Relaxed structures: Fd-3m MgCu2(111) on Ima2 Sr2In2O5(100)

5 cells of MgCu2(111) on 3 of Sr2In2O5(100), with [1-21] along [01-1]; the film is strained by +3.6% and −2.1% in the plane and −0.3% along its normal. The learned potential PET-MAD placed the film on the substrate, for up to three pairs of terminations. DFT then relaxed up to 6 Å on each side of the interface, with the rest of the substrate held and the rest of the film rigid, and the same atoms of each slab alone.

The interface (60 Cu, 36 In, 30 Mg, 90 O and 36 Sr atoms), relaxed in r2SCAN+rVV10:
252
Lattice="5.8194 6.0588 0 -11.6388 6.0588 0 0 0 50.4" pbc="T T F"
O -2.918 3.75 7.259
O 2.901 3.75 7.259
O -2.918 9.808 7.259
In -8.796 5.621 7.593
In -2.977 5.621 7.593
In 2.843 5.621 7.593
O -8.995 6.617 9.277
O -3.175 6.617 9.277
O 2.644 6.616 9.277
O -0.333 2.569 9.469
O -6.152 8.628 9.469
O -0.333 8.628 9.469
Sr -2.775 2.961 9.652
Sr -8.594 9.02 9.652
Sr -2.775 9.02 9.652
Sr 0.003 0.275 9.949
Sr -5.816 6.334 9.949
Sr 0.003 6.334 9.949
O -4.378 4.578 11.279
O 1.442 4.578 11.279
O -7.301 4.659 11.292
O -1.481 4.659 11.292
O 4.338 4.659 11.292
O -4.378 10.637 11.279
In -5.864 3.071 11.481
In -0.044 3.071 11.481
In -5.864 9.13 11.481
In -8.776 6.096 11.624
In -2.956 6.096 11.624
In 2.863 6.096 11.624
O 1.397 1.531 11.829
O -4.423 7.59 11.829
O 1.397 7.59 11.829
O -1.492 1.492 11.91
O -7.312 7.551 11.91
O -1.492 7.551 11.91
Sr -2.884 3.174 13.245
Sr 2.935 3.173 13.245
Sr -5.794 5.915 13.245
Sr 0.026 5.915 13.245
Sr -2.884 9.232 13.245
Sr -5.794 11.973 13.245
O -6.117 3.508 13.739
O -0.298 3.508 13.739
O -9.027 5.58 13.739
O -3.208 5.58 13.739
O 2.612 5.58 13.739
O -6.117 9.567 13.739
O -0.631 0.711 15.511
O -3.541 2.318 15.511
In 0.189 2.652 15.511
In -8.54 6.436 15.511
In -2.721 6.436 15.511
In 3.099 6.436 15.511
O -6.45 6.77 15.511
O -0.631 6.77 15.511
O -9.36 8.377 15.511
O -3.541 8.377 15.511
In -5.63 8.711 15.511
In 0.189 8.711 15.511
O -6.117 3.508 17.282
O -0.298 3.508 17.282
O -9.027 5.58 17.282
O -3.208 5.58 17.282
O 2.612 5.58 17.282
O -6.117 9.567 17.282
Sr -2.884 3.174 17.776
Sr 2.935 3.173 17.776
Sr -5.794 5.915 17.776
Sr 0.026 5.915 17.776
Sr -2.884 9.232 17.776
Sr -5.794 11.973 17.776
O -1.481 1.479 19.207
O 1.429 1.55 19.207
O -7.301 7.538 19.207
O -1.481 7.538 19.207
O -4.391 7.609 19.207
O 1.429 7.609 19.207
In -0.049 3.029 19.474
In -8.778 6.059 19.474
In -2.959 6.059 19.474
In 2.86 6.059 19.474
In -5.869 9.088 19.474
In -0.049 9.088 19.474
O -4.391 4.509 19.741
O 1.429 4.509 19.741
O -7.301 4.579 19.741
O -1.481 4.579 19.741
O 4.338 4.579 19.741
O -4.391 10.567 19.741
Sr 0.026 0.144 21.172
Sr -2.884 2.885 21.172
Sr -5.794 6.203 21.172
Sr 0.026 6.203 21.172
Sr -8.704 8.944 21.172
Sr -2.884 8.944 21.172
O -0.298 2.551 21.666
O -9.027 6.537 21.666
O -3.208 6.537 21.666
O 2.612 6.537 21.666
O -6.117 8.61 21.666
O -0.298 8.61 21.666
In -5.63 3.407 23.437
In 0.189 3.407 23.437
O -3.541 3.741 23.437
O 2.279 3.741 23.437
O -6.45 5.347 23.437
O -0.631 5.347 23.437
In -8.54 5.682 23.437
In -2.721 5.682 23.437
In 3.099 5.682 23.437
In -5.63 9.465 23.437
O -3.541 9.8 23.437
O -6.45 11.406 23.437
O -0.298 2.551 25.209
O -9.027 6.537 25.209
O -3.208 6.537 25.209
O 2.612 6.537 25.209
O -6.117 8.61 25.209
O -0.298 8.61 25.209
Sr 0.035 0.166 25.631
Sr -2.84 8.926 25.631
Sr -2.887 2.867 25.679
Sr -5.752 6.195 25.665
Sr 0.078 6.213 25.665
Sr -8.713 8.978 25.715
O -1.453 4.67 26.947
O 4.442 4.65 27.026
O 1.486 4.444 27.18
O -4.37 4.468 27.16
O -7.26 4.643 27.165
O -4.332 10.496 27.238
In -2.961 6.034 27.345
In -8.766 6.072 27.317
In -0.152 3.066 27.353
In 2.87 5.998 27.437
In -5.921 9.081 27.406
In -0.052 9.082 27.439
O 1.294 1.423 27.517
O -4.512 7.497 27.633
O -1.558 7.607 27.57
O -1.632 1.563 27.679
O 1.329 7.448 27.761
O -7.429 7.656 27.818
Sr -2.997 9.073 28.913
Sr -5.893 12.005 28.954
Sr -0.24 5.977 29.09
Sr 2.309 2.896 29.228
Sr -3.157 3.171 29.164
Sr -5.735 5.951 29.168
O -0.203 3.628 29.424
O -5.839 3.486 29.6
O -2.85 5.722 29.619
O 3.419 5.236 29.827
O -5.478 9.521 29.969
O 0.854 1.233 30.679
Mg -0.56 2.551 30.941
Mg -7.111 10.029 30.934
In -8.773 5.592 30.96
O -2.422 2.103 31.188
O -2.695 9.258 31.281
O -8.256 8.59 31.412
Mg -0.69 9.271 31.373
In 2.715 6.236 31.638
Mg -4.624 8.875 31.628
In -2.352 5.698 31.713
Mg -9.844 7.876 32.218
Cu 0.458 5.958 33.046
Cu -2.397 3.001 33.055
Cu -4.265 4.752 33.263
Cu -5.873 6.581 33.258
Cu 1.046 8.364 33.312
Cu -7.489 8.494 33.263
Cu -2.849 9.648 33.347
Cu -4.662 11.426 33.34
Cu -0.026 3.556 33.433
Cu 2.316 4.263 33.405
Cu 4.625 4.897 33.444
Cu -1.219 7.648 33.41
Cu -0.584 1.228 33.507
Cu -8.203 6.024 33.47
Cu -3.619 7.153 33.485
Mg -6.424 4.169 34.718
Mg -1.805 5.33 34.736
Mg -5.261 9.06 34.721
Mg 2.843 6.65 34.775
Mg 1.734 1.807 34.998
Cu -3.679 3.361 35.205
Cu 0.904 4.723 35.305
Cu -7.172 7.122 35.297
Cu -2.555 8.278 35.323
Cu -5.98 11.895 35.37
Mg -1.038 2.634 35.829
Mg 3.686 3.851 35.816
Mg -9.109 5.001 35.82
Mg -4.512 6.238 35.831
Mg 0.149 7.439 35.805
Cu -5.056 3.847 37.249
Cu 0.761 0.834 37.341
Cu -3.333 2.036 37.277
Cu 1.33 3.266 37.289
Cu -2.737 4.448 37.269
Cu -0.423 5.06 37.296
Cu -6.801 5.678 37.276
Cu 1.92 5.686 37.306
Cu 4.249 6.28 37.304
Cu -2.165 6.873 37.291
Cu -8.54 7.488 37.317
Cu -6.211 8.105 37.303
Cu -3.896 8.696 37.307
Cu -1.553 9.294 37.306
Cu -5.628 10.514 37.31
Mg -0.977 2.65 38.785
Mg 3.679 3.861 38.785
Mg -9.124 5.073 38.785
Mg -4.468 6.285 38.785
Mg 0.187 7.497 38.785
Cu 1.738 1.865 39.294
Cu -6.409 4.288 39.294
Cu -1.754 5.5 39.294
Cu 2.902 6.712 39.294
Cu -5.245 9.135 39.294
Mg -3.694 3.494 39.736
Mg 0.961 4.705 39.736
Mg 5.617 5.917 39.736
Mg -7.186 7.129 39.736
Mg -2.53 8.341 39.736
Cu -1.951 1.683 41.268
Cu 0.38 2.29 41.265
Cu 2.705 2.895 41.268
Cu -1.368 4.108 41.263
Cu -7.767 4.713 41.265
Cu -5.442 5.318 41.268
Cu 3.288 5.32 41.263
Cu -3.111 5.925 41.265
Cu -9.515 6.531 41.263
Cu -0.787 6.53 41.268
Cu 1.544 7.137 41.265
Cu -4.86 7.743 41.263
Cu -0.204 8.955 41.263
Cu -6.603 9.56 41.265
Cu -4.279 10.165 41.268
Mg -3.698 3.538 42.696
Mg 0.958 4.75 42.696
Mg 5.613 5.961 42.696
Mg -7.19 7.173 42.696
Mg -2.534 8.385 42.696
Cu -0.98 2.723 43.179
Cu 3.675 3.935 43.179
Cu -9.127 5.147 43.179
Cu -4.472 6.358 43.179
Cu 0.184 7.57 43.179

The strained slab of Fd-3m MgCu2(111) alone (60 Cu and 30 Mg atoms), relaxed in r2SCAN+rVV10:
90
Lattice="5.8194 6.0588 0 -11.6388 6.0588 0 0 0 25.6" pbc="T T F"
Mg -6.418 4.2 7.229
Mg -1.762 5.412 7.229
Mg 2.893 6.623 7.229
Mg -9.909 7.835 7.229
Mg -5.254 9.047 7.229
Cu -0.607 1.196 8.529
Cu -2.327 2.978 8.499
Cu -0.021 3.582 8.487
Cu 2.328 4.19 8.499
Cu -4.099 4.831 8.529
Cu -8.168 6.005 8.487
Cu 0.557 6.043 8.529
Cu -5.819 6.614 8.499
Cu -3.513 7.217 8.487
Cu -1.163 7.825 8.499
Cu 1.143 8.429 8.487
Cu -7.59 8.466 8.529
Cu -2.935 9.678 8.529
Cu -7.004 10.852 8.487
Cu -4.655 11.461 8.499
Mg -6.418 4.204 10.073
Mg -1.762 5.415 10.073
Mg 2.893 6.627 10.073
Mg -9.909 7.839 10.073
Mg -5.254 9.051 10.073
Cu -3.703 3.406 10.486
Cu 0.952 4.618 10.486
Cu -7.195 7.041 10.486
Cu -2.539 8.253 10.486
Cu -6.031 11.888 10.486
Mg -0.986 2.621 10.994
Mg 3.669 3.833 10.994
Mg -9.133 5.045 10.994
Mg -4.478 6.257 10.994
Mg 0.178 7.468 10.994
Cu 0.76 0.802 12.491
Cu -3.312 2.017 12.486
Cu 1.344 3.228 12.486
Cu -5.058 3.832 12.487
Cu -2.732 4.437 12.491
Cu -0.403 5.043 12.487
Cu 1.924 5.649 12.491
Cu -6.803 5.652 12.486
Cu 4.253 6.255 12.487
Cu -2.148 6.864 12.486
Cu -8.55 7.467 12.487
Cu -6.223 8.073 12.491
Cu -3.894 8.679 12.487
Cu -1.568 9.284 12.491
Cu -5.639 10.499 12.486
Mg -0.982 2.62 13.976
Mg 3.674 3.832 13.976
Mg -9.129 5.043 13.976
Mg -4.473 6.255 13.976
Mg 0.182 7.467 13.976
Cu 1.733 1.835 14.485
Cu -6.414 4.259 14.485
Cu -1.758 5.47 14.485
Cu 2.897 6.682 14.485
Cu -5.25 9.106 14.485
Mg -3.699 3.464 14.927
Mg 0.957 4.676 14.927
Mg 5.612 5.888 14.927
Mg -7.191 7.099 14.927
Mg -2.535 8.311 14.927
Cu -1.956 1.653 16.459
Cu 0.375 2.26 16.456
Cu 2.7 2.865 16.459
Cu -1.373 4.078 16.454
Cu -7.772 4.684 16.456
Cu -5.447 5.289 16.459
Cu 3.283 5.29 16.454
Cu -3.116 5.895 16.456
Cu -9.52 6.502 16.454
Cu -0.792 6.5 16.459
Cu 1.539 7.107 16.456
Cu -4.864 7.714 16.454
Cu -0.209 8.925 16.454
Cu -6.608 9.53 16.456
Cu -4.283 10.136 16.459
Mg -3.703 3.508 17.888
Mg 0.953 4.72 17.888
Mg 5.608 5.932 17.888
Mg -7.194 7.144 17.888
Mg -2.539 8.355 17.888
Cu -0.985 2.694 18.37
Cu 3.671 3.905 18.37
Cu -9.132 5.117 18.37
Cu -4.477 6.329 18.37
Cu 0.179 7.541 18.37

The interface (60 Cu, 36 In, 30 Mg, 90 O and 36 Sr atoms), relaxed in r2SCAN+rVV10:
252
Lattice="5.8194 6.0588 0 -11.6388 6.0588 0 0 0 50.4" pbc="T T F"
O -2.918 3.75 7.583
O 2.901 3.75 7.583
O -2.918 9.808 7.583
In -8.796 5.621 7.918
In -2.977 5.621 7.918
In 2.843 5.621 7.918
O -8.995 6.617 9.601
O -3.175 6.617 9.601
O 2.644 6.616 9.601
O -0.333 2.569 9.794
O -6.152 8.628 9.794
O -0.333 8.628 9.794
Sr -2.775 2.961 9.977
Sr -8.594 9.02 9.977
Sr -2.775 9.02 9.977
Sr 0.003 0.275 10.273
Sr -5.816 6.334 10.273
Sr 0.003 6.334 10.273
O -4.378 4.578 11.604
O 1.442 4.578 11.604
O -7.301 4.659 11.616
O -1.481 4.659 11.616
O 4.338 4.659 11.616
O -4.378 10.637 11.604
In -5.864 3.071 11.805
In -0.044 3.071 11.805
In -5.864 9.13 11.805
In -8.776 6.096 11.948
In -2.956 6.096 11.948
In 2.863 6.096 11.948
O -1.492 1.492 12.234
O 1.397 1.531 12.153
O -7.312 7.551 12.234
O -4.423 7.59 12.153
O -1.492 7.551 12.234
O 1.397 7.59 12.153
Sr -2.884 3.174 13.57
Sr 2.935 3.173 13.57
Sr -5.794 5.915 13.57
Sr 0.026 5.915 13.57
Sr -2.884 9.232 13.57
Sr -5.794 11.973 13.57
O -6.117 3.508 14.063
O -0.298 3.508 14.063
O -9.027 5.58 14.063
O -3.208 5.58 14.063
O 2.612 5.58 14.063
O -6.117 9.567 14.063
O -0.631 0.711 15.835
O -3.541 2.318 15.835
In 0.189 2.652 15.835
In -8.54 6.436 15.835
In -2.721 6.436 15.835
In 3.099 6.436 15.835
O -6.45 6.77 15.835
O -0.631 6.77 15.835
O -9.36 8.377 15.835
O -3.541 8.377 15.835
In -5.63 8.711 15.835
In 0.189 8.711 15.835
O -6.117 3.508 17.606
O -0.298 3.508 17.606
O -9.027 5.58 17.606
O -3.208 5.58 17.606
O 2.612 5.58 17.606
O -6.117 9.567 17.606
Sr -2.884 3.174 18.1
Sr 2.935 3.173 18.1
Sr -5.794 5.915 18.1
Sr 0.026 5.915 18.1
Sr -2.884 9.232 18.1
Sr -5.794 11.973 18.1
O -1.481 1.479 19.531
O 1.429 1.55 19.531
O -7.301 7.538 19.531
O -1.481 7.538 19.531
O -4.391 7.609 19.531
O 1.429 7.609 19.531
In -0.049 3.029 19.798
In -8.778 6.059 19.798
In -2.959 6.059 19.798
In 2.86 6.059 19.798
In -5.869 9.088 19.798
In -0.049 9.088 19.798
O -4.391 4.509 20.065
O 1.429 4.509 20.065
O -7.301 4.579 20.065
O -1.481 4.579 20.065
O 4.338 4.579 20.065
O -4.391 10.567 20.065
Sr 0.026 0.144 21.496
Sr -2.884 2.885 21.496
Sr -5.794 6.203 21.496
Sr 0.026 6.203 21.496
Sr -8.704 8.944 21.496
Sr -2.884 8.944 21.496
O -0.298 2.551 21.99
O -9.027 6.537 21.99
O -3.208 6.537 21.99
O 2.612 6.537 21.99
O -6.117 8.61 21.99
O -0.298 8.61 21.99
In -5.63 3.407 23.761
In 0.189 3.407 23.761
O -3.541 3.741 23.761
O 2.279 3.741 23.761
O -6.45 5.347 23.761
O -0.631 5.347 23.761
In -8.54 5.682 23.761
In -2.721 5.682 23.761
In 3.099 5.682 23.761
In -5.63 9.465 23.761
O -3.541 9.8 23.761
O -6.45 11.406 23.761
O -0.298 2.551 25.533
O -9.027 6.537 25.533
O -3.208 6.537 25.533
O 2.612 6.537 25.533
O -6.117 8.61 25.533
O -0.298 8.61 25.533
Sr -2.858 2.848 25.939
Sr 0.008 0.166 26.007
Sr 0.095 6.225 25.975
Sr -5.774 6.264 25.989
Sr -8.616 8.978 26.042
Sr -2.937 8.958 26.065
O -1.446 4.62 27.301
O -4.358 4.528 27.44
O -7.267 4.616 27.4
O 4.432 4.629 27.408
O 1.456 4.475 27.594
In -2.907 6.081 27.617
In -0.096 3.047 27.651
In -8.741 6.064 27.655
In -0.027 9.096 27.668
In 2.886 6.017 27.78
O -1.542 1.525 27.879
O 1.365 1.482 27.852
O -1.474 7.577 27.913
O 1.392 7.525 27.955
O -4.404 7.649 28.04
O -4.312 10.573 27.998
In -5.926 9.156 28.071
O -7.362 7.585 28.155
Sr -2.991 3.194 29.199
Sr -0.055 0.139 29.443
Sr -5.511 5.851 29.386
Sr -0.078 5.894 29.353
Sr 2.43 2.954 29.544
Sr -2.693 8.979 29.538
O -5.852 3.446 29.841
O -0.347 3.386 29.849
O -2.854 5.692 29.777
O 2.977 5.688 30.023
O -6.32 9.647 30.281
O -9.914 7.046 30.807
In -8.224 5.871 31.035
Mg 3.972 4.607 31.34
Mg -1.063 3.132 31.605
O -3.211 3.062 31.68
Mg -5.362 3.174 31.651
In -2.373 5.805 31.837
Mg -5.411 8.774 31.832
In 2.363 6.807 31.897
O -3.476 9.058 31.912
O 2.392 3.507 32.102
Mg -10.012 7.691 32.604
Cu -0.063 6.815 32.859
Cu -1.121 1.117 33.103
Cu -4.55 5.909 33.121
Cu -3.276 10.616 33.101
Cu -7.72 9.166 33.3
Mg -2.548 8.118 33.425
Mg 1.241 4.389 33.487
Mg -3.379 3.15 33.678
Mg -7.042 6.553 33.691
Mg -5.822 11.14 33.806
Cu -0.104 8.413 34.831
Cu 1.656 6.629 34.939
Cu 0.452 1.679 35.005
Cu -1.147 3.539 34.983
Cu -5.308 4.724 35.048
Cu -2.974 5.418 35.029
Cu -9.387 5.994 34.994
Cu -7.644 4.185 35.096
Cu -0.632 5.954 35.062
Cu 3.453 4.758 35.164
Cu -4.723 7.177 35.172
Cu -8.854 8.397 35.22
Cu -6.457 8.939 35.188
Cu -4.118 9.607 35.218
Cu -1.895 1.194 35.286
Mg 1.078 4.133 36.504
Mg -2.37 7.776 36.493
Mg -3.599 2.942 36.564
Mg -7.069 6.545 36.624
Mg -5.903 11.43 36.654
Cu -6.269 3.669 37.033
Cu -1.623 4.926 37.025
Cu 2.928 6.13 37.086
Cu -9.83 7.308 37.072
Cu -5.125 8.552 37.117
Mg -4.341 5.71 37.548
Mg 0.291 6.927 37.517
Mg -0.858 2.131 37.572
Mg -7.857 9.348 37.576
Mg -3.171 10.567 37.569
Cu 1.454 2.661 39.048
Cu -6.693 5.085 39.048
Cu -2.037 6.297 39.048
Cu 2.618 7.508 39.048
Cu -5.529 9.932 39.048
Cu -4.953 3.273 39.05
Cu -2.62 3.879 39.05
Cu -0.297 4.484 39.05
Cu 2.036 5.091 39.05
Cu 4.358 5.696 39.05
Cu -10.767 6.303 39.05
Cu -8.444 6.908 39.05
Cu -6.111 7.514 39.05
Cu -3.789 8.12 39.05
Cu -1.456 8.726 39.05
Mg -0.875 2.048 40.513
Mg -4.366 5.684 40.513
Mg 0.289 6.895 40.513
Mg -7.858 9.319 40.513
Mg -3.202 10.531 40.513
Cu -3.589 2.843 41.01
Cu 1.067 4.055 41.01
Cu -7.081 6.479 41.01
Cu -2.425 7.69 41.01
Cu -5.917 11.325 41.01
Mg -6.304 3.626 41.629
Mg -1.648 4.837 41.629
Mg 3.008 6.049 41.629
Mg -9.795 7.261 41.629
Mg -5.14 8.473 41.629
Cu -0.494 0.617 42.911
Cu -2.21 2.392 42.908
Cu 0.09 2.993 42.91
Cu 2.446 3.604 42.908
Cu -3.986 4.253 42.911
Cu -8.057 5.417 42.91
Cu 0.67 5.464 42.911
Cu -5.701 6.028 42.908
Cu -3.401 6.628 42.91
Cu -1.046 7.239 42.908
Cu 1.254 7.84 42.91
Cu -7.478 7.888 42.911
Cu -2.822 9.1 42.911
Cu -6.893 10.264 42.91
Cu -4.538 10.875 42.908

The strained slab of Fd-3m MgCu2(111) alone (60 Cu and 30 Mg atoms), relaxed in r2SCAN+rVV10:
90
Lattice="5.8194 6.0588 0 -11.6388 6.0588 0 0 0 24" pbc="T T F"
Mg -6.272 3.771 6.87
Mg -1.616 4.979 6.87
Mg 3.04 6.193 6.87
Mg -9.764 7.404 6.87
Mg -5.106 8.616 6.869
Cu -0.854 2.156 7.291
Cu -4.344 5.789 7.291
Cu 0.311 7 7.291
Cu -7.835 9.422 7.291
Cu -3.181 10.637 7.291
Mg -3.557 2.916 7.814
Mg 1.1 4.128 7.814
Mg -7.048 6.554 7.814
Mg -2.391 7.763 7.814
Mg -5.884 11.398 7.815
Cu -1.811 1.106 9.282
Cu 0.514 1.708 9.273
Cu -1.229 3.531 9.276
Cu -7.633 4.132 9.273
Cu -5.303 4.742 9.282
Cu 3.427 4.743 9.275
Cu -2.977 5.344 9.273
Cu -9.376 5.955 9.275
Cu -0.648 5.953 9.283
Cu 1.678 6.555 9.273
Cu -4.72 7.167 9.275
Cu -8.795 8.377 9.283
Cu -0.065 8.378 9.275
Cu -6.469 8.978 9.273
Cu -4.139 9.588 9.283
Mg -3.556 2.917 10.775
Mg 1.099 4.129 10.775
Mg -7.048 6.552 10.775
Mg -2.392 7.764 10.775
Mg -5.884 11.399 10.775
Cu -6.275 3.707 11.254
Cu -1.62 4.918 11.254
Cu 3.036 6.13 11.254
Cu -9.767 7.342 11.254
Cu -5.111 8.554 11.254
Mg -0.841 2.078 11.738
Mg -4.333 5.714 11.738
Mg 0.323 6.926 11.738
Mg -7.824 9.349 11.738
Mg -3.169 10.561 11.738
Cu 1.489 2.676 13.239
Cu -4.918 3.288 13.242
Cu -2.585 3.894 13.242
Cu -0.263 4.499 13.242
Cu -6.658 5.1 13.239
Cu 2.071 5.106 13.242
Cu 4.393 5.711 13.242
Cu -10.732 6.318 13.242
Cu -2.003 6.312 13.239
Cu -8.41 6.923 13.242
Cu -6.077 7.529 13.242
Cu 2.653 7.523 13.239
Cu -3.754 8.135 13.242
Cu -1.421 8.741 13.242
Cu -5.494 9.947 13.239
Mg -0.84 2.063 14.705
Mg -4.332 5.699 14.705
Mg 0.324 6.91 14.705
Mg -7.823 9.334 14.705
Mg -3.168 10.546 14.705
Cu -3.554 2.858 15.201
Cu 1.101 4.07 15.201
Cu -7.046 6.494 15.201
Cu -2.391 7.705 15.201
Cu -5.882 11.341 15.201
Mg -6.269 3.64 15.821
Mg -1.613 4.852 15.821
Mg 3.042 6.064 15.821
Mg -9.761 7.276 15.821
Mg -5.105 8.487 15.821
Cu -0.46 0.632 17.103
Cu -2.175 2.407 17.1
Cu 0.125 3.008 17.102
Cu 2.48 3.619 17.1
Cu -3.951 4.268 17.103
Cu -8.022 5.431 17.102
Cu 0.704 5.479 17.103
Cu -5.667 6.043 17.1
Cu -3.367 6.643 17.102
Cu -1.011 7.254 17.1
Cu -7.443 7.903 17.103
Cu 1.289 7.855 17.102
Cu -2.787 9.114 17.103
Cu -6.859 10.278 17.102
Cu -4.503 10.89 17.1

The interface (60 Cu, 36 In, 30 Mg, 90 O and 36 Sr atoms), relaxed in r2SCAN+rVV10:
252
Lattice="5.8194 6.0588 0 -11.6388 6.0588 0 0 0 50.4" pbc="T T F"
O -2.918 3.75 7.243
O 2.901 3.75 7.243
O -2.918 9.808 7.243
In -8.796 5.621 7.578
In -2.977 5.621 7.578
In 2.843 5.621 7.578
O -8.995 6.617 9.262
O -3.175 6.617 9.262
O 2.644 6.616 9.262
O -0.333 2.569 9.454
O -6.152 8.628 9.454
O -0.333 8.628 9.454
Sr -2.775 2.961 9.637
Sr -8.594 9.02 9.637
Sr -2.775 9.02 9.637
Sr 0.003 0.275 9.934
Sr -5.816 6.334 9.934
Sr 0.003 6.334 9.934
O -4.378 4.578 11.264
O 1.442 4.578 11.264
O -7.301 4.659 11.276
O -1.481 4.659 11.276
O 4.338 4.659 11.276
O -4.378 10.637 11.264
In -5.864 3.071 11.465
In -0.044 3.071 11.465
In -5.864 9.13 11.465
In -8.776 6.096 11.609
In -2.956 6.096 11.609
In 2.863 6.096 11.609
O 1.397 1.531 11.813
O -4.423 7.59 11.813
O 1.397 7.59 11.813
O -1.492 1.492 11.894
O -7.312 7.551 11.894
O -1.492 7.551 11.894
Sr -2.884 3.174 13.23
Sr 2.935 3.173 13.23
Sr -5.794 5.915 13.23
Sr 0.026 5.915 13.23
Sr -2.884 9.232 13.23
Sr -5.794 11.973 13.23
O -6.117 3.508 13.724
O -0.298 3.508 13.724
O -9.027 5.58 13.724
O -3.208 5.58 13.724
O 2.612 5.58 13.724
O -6.117 9.567 13.724
O -0.631 0.711 15.495
O -3.541 2.318 15.495
In 0.189 2.652 15.495
In -8.54 6.436 15.495
In -2.721 6.436 15.495
In 3.099 6.436 15.495
O -6.45 6.77 15.495
O -0.631 6.77 15.495
O -9.36 8.377 15.495
O -3.541 8.377 15.495
In -5.63 8.711 15.495
In 0.189 8.711 15.495
O -6.117 3.508 17.267
O -0.298 3.508 17.267
O -9.027 5.58 17.267
O -3.208 5.58 17.267
O 2.612 5.58 17.267
O -6.117 9.567 17.267
Sr -2.884 3.174 17.761
Sr 2.935 3.173 17.761
Sr -5.794 5.915 17.761
Sr 0.026 5.915 17.761
Sr -2.884 9.232 17.761
Sr -5.794 11.973 17.761
O -1.481 1.479 19.191
O 1.429 1.55 19.191
O -7.301 7.538 19.191
O -1.481 7.538 19.191
O -4.391 7.609 19.191
O 1.429 7.609 19.191
In -0.049 3.029 19.458
In -8.778 6.059 19.458
In -2.959 6.059 19.458
In 2.86 6.059 19.458
In -5.869 9.088 19.458
In -0.049 9.088 19.458
O -4.391 4.509 19.725
O 1.429 4.509 19.725
O -7.301 4.579 19.725
O -1.481 4.579 19.725
O 4.338 4.579 19.725
O -4.391 10.567 19.725
Sr 0.026 0.144 21.156
Sr -2.884 2.885 21.156
Sr -5.794 6.203 21.156
Sr 0.026 6.203 21.156
Sr -8.704 8.944 21.156
Sr -2.884 8.944 21.156
O -0.298 2.551 21.65
O -9.027 6.537 21.65
O -3.208 6.537 21.65
O 2.612 6.537 21.65
O -6.117 8.61 21.65
O -0.298 8.61 21.65
In -5.63 3.407 23.422
In 0.189 3.407 23.422
O -3.541 3.741 23.422
O 2.279 3.741 23.422
O -6.45 5.347 23.422
O -0.631 5.347 23.422
In -8.54 5.682 23.422
In -2.721 5.682 23.422
In 3.099 5.682 23.422
In -5.63 9.465 23.422
O -3.541 9.8 23.422
O -6.45 11.406 23.422
O -0.298 2.551 25.193
O -9.027 6.537 25.193
O -3.208 6.537 25.193
O 2.612 6.537 25.193
O -6.117 8.61 25.193
O -0.298 8.61 25.193
Sr 0.091 6.151 25.623
Sr -5.802 6.253 25.641
Sr 0.03 0.15 25.704
Sr -2.779 2.888 25.683
Sr -8.722 8.945 25.72
Sr -2.896 8.959 25.692
O -1.435 4.679 27.019
O 1.442 4.486 27.118
O -7.132 4.685 27.089
O 4.347 4.674 27.057
O -4.309 10.473 27.059
In -2.972 6.073 27.33
In -0.063 9.052 27.264
O -4.338 4.398 27.37
In -8.781 6.002 27.386
In 2.814 6.064 27.402
In -5.941 9.134 27.354
O -1.583 1.552 27.544
In 0.002 2.984 27.466
O -4.536 7.47 27.562
O -7.423 7.611 27.643
O -10.311 7.411 27.749
O -1.642 7.746 27.75
O 1.265 7.502 27.825
Sr -0.243 5.769 28.984
Sr -5.901 6.003 29.008
Sr -2.714 3.175 29.138
Sr 5.595 5.929 29.196
Sr -3.445 9.069 29.166
Sr -8.576 9.147 29.34
O -5.94 9.553 29.441
O -0.279 3.452 29.503
O -8.494 5.393 29.537
O -2.854 5.67 29.511
O 3.01 5.723 29.615
In 2.046 6.611 31.187
O -5.964 4.795 31.295
O -3.482 8.1 31.413
O -3.135 2.558 31.499
In -8.06 5.264 31.482
In -2.795 6.104 31.461
O -8.439 8.054 31.606
Cu -5.905 3.361 32.683
Cu -1.782 2.06 32.834
Cu -3.545 3.917 32.849
Cu -5.271 5.767 32.846
Cu -0.534 6.962 32.821
Cu -4.76 8.222 32.846
Cu 2.819 3.373 32.863
Cu -9.476 7.025 32.904
Cu -7.057 7.577 32.855
Cu -2.41 8.859 32.86
Cu -1.218 4.611 33
Cu 1.086 5.152 33.033
Cu -0.119 0.302 33.089
Cu 3.486 5.7 33.142
Cu -4.173 10.635 33.074
Mg 0.47 2.735 34.25
Mg 1.656 7.595 34.311
Mg -6.446 9.93 34.316
Mg -7.618 5.107 34.414
Mg -2.973 6.312 34.385
Cu -5.719 7.142 34.806
Cu -0.987 8.392 34.762
Cu -2.2 3.453 34.87
Cu 2.45 4.568 34.917
Cu -10.313 6.014 34.929
Mg -4.897 4.288 35.318
Mg -0.241 5.499 35.399
Mg 4.386 6.732 35.421
Mg -8.414 7.93 35.389
Mg -3.744 9.089 35.372
Cu -6.655 6.08 36.824
Cu 2.071 6.073 36.832
Cu -4.326 6.695 36.813
Cu -1.993 7.292 36.789
Cu 0.324 7.905 36.822
Cu -6.075 8.5 36.847
Cu -1.405 9.713 36.832
Cu -5.492 10.932 36.84
Cu 0.898 1.245 36.895
Cu -3.175 2.442 36.854
Cu -0.843 3.05 36.865
Cu 1.477 3.647 36.889
Cu 3.828 4.257 36.856
Cu -2.575 4.861 36.856
Cu -8.982 5.473 36.865
Mg -4.912 4.268 38.359
Mg -0.257 5.48 38.359
Mg 4.399 6.692 38.359
Mg -8.404 7.903 38.359
Mg -3.749 9.115 38.359
Cu 0.52 2.627 38.836
Cu -7.627 5.05 38.836
Cu -2.972 6.262 38.836
Cu 1.684 7.474 38.836
Cu -6.463 9.897 38.836
Mg -2.193 3.417 39.3
Mg 2.462 4.629 39.3
Mg -10.341 5.841 39.3
Mg -5.685 7.053 39.3
Mg -1.029 8.264 39.3
Cu -0.449 1.595 40.818
Cu 1.882 2.207 40.817
Cu -4.52 2.809 40.819
Cu 0.136 4.021 40.819
Cu -6.265 4.63 40.817
Cu -3.941 5.231 40.818
Cu 4.791 5.233 40.819
Cu -1.61 5.842 40.817
Cu -8.011 6.445 40.819
Cu 0.715 6.442 40.818
Cu 3.046 7.054 40.817
Cu -3.356 7.656 40.819
Cu -7.433 8.866 40.818
Cu -5.101 9.477 40.817
Cu -2.777 10.078 40.818
Mg -2.195 3.428 42.291
Mg 2.461 4.64 42.291
Mg -10.342 5.852 42.291
Mg -5.687 7.064 42.291
Mg -1.031 8.275 42.291
Cu -4.909 4.193 42.801
Cu -0.253 5.405 42.801
Cu 4.402 6.617 42.801
Cu -8.401 7.829 42.801
Cu -3.745 9.04 42.801
Mg 0.524 2.571 43.201
Mg -7.623 4.994 43.201
Mg -2.968 6.206 43.201
Mg 1.688 7.418 43.201
Mg -6.459 9.841 43.201
